Relaxed structures: TiAl3

In TiAl3, one Ti atom in 8 was replaced by V, Mo or Ta. All runs used one cell of 32 atoms, in which the atoms and the lattice relaxed.

TiAl3 (Pm-3m), relaxed in HISS (our DFT code):
{"group": "Pm-3m", "cell": {"a": 3.943}, "sites": [["Al", "3c", 0, 0.5, 0.5], ["Ti", "1a", 0, 0, 0]]}

V substituting for Ti in TiAl3 (Pm-3m), 1 in 8, relaxed in r2SCAN (our DFT code):
{"group": "Pm-3m", "cell": {"a": 7.892}, "sites": [["Al", "12i", 0, 0.2483, 0.2483], ["Al", "12j", 0.2491, 0.2491, 0.5], ["Ti", "1b", 0.5, 0.5, 0.5], ["Ti", "3c", 0, 0.5, 0.5], ["Ti", "3d", 0, 0, 0.5], ["V", "1a", 0, 0, 0]]}

V substituting for Ti in TiAl3 (Pm-3m), 1 in 8, relaxed in PBEsol (our DFT code):
{"group": "Pm-3m", "cell": {"a": 7.878}, "sites": [["Al", "12i", 0, 0.2483, 0.2483], ["Al", "12j", 0.2491, 0.2491, 0.5], ["Ti", "1b", 0.5, 0.5, 0.5], ["Ti", "3c", 0, 0.5, 0.5], ["Ti", "3d", 0, 0, 0.5], ["V", "1a", 0, 0, 0]]}

V substituting for Ti in TiAl3 (Pm-3m), 1 in 8, relaxed in optPBE-vdW (VASP):
{"group": "Pm-3m", "cell": {"a": 7.956}, "sites": [["Al", "12i", 0, 0.2483, 0.2483], ["Al", "12j", 0.2491, 0.2491, 0.5], ["Ti", "1b", 0.5, 0.5, 0.5], ["Ti", "3c", 0, 0.5, 0.5], ["Ti", "3d", 0, 0, 0.5], ["V", "1a", 0, 0, 0]]}

V substituting for Ti in TiAl3 (Pm-3m), 1 in 8, relaxed in HSE06 (our DFT code):
{"group": "Pm-3m", "cell": {"a": 7.892}, "sites": [["Al", "12i", 0, 0.2487, 0.2487], ["Al", "12j", 0.249, 0.249, 0.5], ["Ti", "1b", 0.5, 0.5, 0.5], ["Ti", "3c", 0, 0.5, 0.5], ["Ti", "3d", 0, 0, 0.5], ["V", "1a", 0, 0, 0]]}

V substituting for Ti in TiAl3 (Pm-3m), 1 in 8, relaxed in HISS (our DFT code):
{"group": "Pm-3m", "cell": {"a": 7.865}, "sites": [["Al", "12i", 0, 0.2489, 0.2489], ["Al", "12j", 0.249, 0.249, 0.5], ["Ti", "1b", 0.5, 0.5, 0.5], ["Ti", "3c", 0, 0.5, 0.5], ["Ti", "3d", 0, 0, 0.5], ["V", "1a", 0, 0, 0]]}

Mo substituting for Ti in TiAl3 (Pm-3m), 1 in 8, relaxed in r2SCAN (our DFT code):
{"group": "Pm-3m", "cell": {"a": 7.898}, "sites": [["Al", "12i", 0, 0.2495, 0.2495], ["Al", "12j", 0.2488, 0.2488, 0.5], ["Mo", "1a", 0, 0, 0], ["Ti", "1b", 0.5, 0.5, 0.5], ["Ti", "3c", 0, 0.5, 0.5], ["Ti", "3d", 0, 0, 0.5]]}

Mo substituting for Ti in TiAl3 (Pm-3m), 1 in 8, relaxed in PBEsol (our DFT code):
{"group": "Pm-3m", "cell": {"a": 7.885}, "sites": [["Al", "12i", 0, 0.2495, 0.2495], ["Al", "12j", 0.2489, 0.2489, 0.5], ["Mo", "1a", 0, 0, 0], ["Ti", "1b", 0.5, 0.5, 0.5], ["Ti", "3c", 0, 0.5, 0.5], ["Ti", "3d", 0, 0, 0.5]]}

Mo substituting for Ti in TiAl3 (Pm-3m), 1 in 8, relaxed in optPBE-vdW (VASP):
{"group": "Pm-3m", "cell": {"a": 7.963}, "sites": [["Al", "12i", 0, 0.2496, 0.2496], ["Al", "12j", 0.2488, 0.2488, 0.5], ["Mo", "1a", 0, 0, 0], ["Ti", "1b", 0.5, 0.5, 0.5], ["Ti", "3c", 0, 0.5, 0.5], ["Ti", "3d", 0, 0, 0.5]]}

Mo substituting for Ti in TiAl3 (Pm-3m), 1 in 8, relaxed in HSE06 (our DFT code):
{"group": "Pm-3m", "cell": {"a": 7.898}, "sites": [["Al", "12i", 0, 0.2497, 0.2497], ["Al", "12j", 0.2486, 0.2486, 0.5], ["Mo", "1a", 0, 0, 0], ["Ti", "1b", 0.5, 0.5, 0.5], ["Ti", "3c", 0, 0.5, 0.5], ["Ti", "3d", 0, 0, 0.5]]}

Mo substituting for Ti in TiAl3 (Pm-3m), 1 in 8, relaxed in HISS (our DFT code):
{"group": "Pm-3m", "cell": {"a": 7.871}, "sites": [["Al", "12i", 0, 0.2498, 0.2498], ["Al", "12j", 0.2486, 0.2486, 0.5], ["Mo", "1a", 0, 0, 0], ["Ti", "1b", 0.5, 0.5, 0.5], ["Ti", "3c", 0, 0.5, 0.5], ["Ti", "3d", 0, 0, 0.5]]}

Ta substituting for Ti in TiAl3 (Pm-3m), 1 in 8, relaxed in r2SCAN (our DFT code):
{"group": "Pm-3m", "cell": {"a": 7.916}, "sites": [["Al", "12i", 0, 0.251, 0.251], ["Al", "12j", 0.2499, 0.2499, 0.5], ["Ta", "1a", 0, 0, 0], ["Ti", "1b", 0.5, 0.5, 0.5], ["Ti", "3c", 0, 0.5, 0.5], ["Ti", "3d", 0, 0, 0.5]]}

Ta substituting for Ti in TiAl3 (Pm-3m), 1 in 8, relaxed in PBEsol (our DFT code):
{"group": "Pm-3m", "cell": {"a": 7.902}, "sites": [["Al", "12i", 0, 0.2511, 0.2511], ["Al", "12j", 0.2499, 0.2499, 0.5], ["Ta", "1a", 0, 0, 0], ["Ti", "1b", 0.5, 0.5, 0.5], ["Ti", "3c", 0, 0.5, 0.5], ["Ti", "3d", 0, 0, 0.5]]}

Ta substituting for Ti in TiAl3 (Pm-3m), 1 in 8, relaxed in optPBE-vdW (VASP):
{"group": "Pm-3m", "cell": {"a": 7.981}, "sites": [["Al", "12i", 0, 0.2511, 0.2511], ["Al", "12j", 0.2499, 0.2499, 0.5], ["Ta", "1a", 0, 0, 0], ["Ti", "1b", 0.5, 0.5, 0.5], ["Ti", "3c", 0, 0.5, 0.5], ["Ti", "3d", 0, 0, 0.5]]}

Ta substituting for Ti in TiAl3 (Pm-3m), 1 in 8, relaxed in HSE06 (our DFT code):
{"group": "Pm-3m", "cell": {"a": 7.919}, "sites": [["Al", "12i", 0, 0.2512, 0.2512], ["Al", "12j", 0.2499, 0.2499, 0.5], ["Ta", "1a", 0, 0, 0], ["Ti", "1b", 0.5, 0.5, 0.5], ["Ti", "3c", 0, 0.5, 0.5], ["Ti", "3d", 0, 0, 0.5]]}

Ta substituting for Ti in TiAl3 (Pm-3m), 1 in 8, relaxed in HISS (our DFT code):
{"group": "Pm-3m", "cell": {"a": 7.892}, "sites": [["Al", "12i", 0, 0.2512, 0.2512], ["Al", "12j", 0.2499, 0.2499, 0.5], ["Ta", "1a", 0, 0, 0], ["Ti", "1b", 0.5, 0.5, 0.5], ["Ti", "3c", 0, 0.5, 0.5], ["Ti", "3d", 0, 0, 0.5]]}
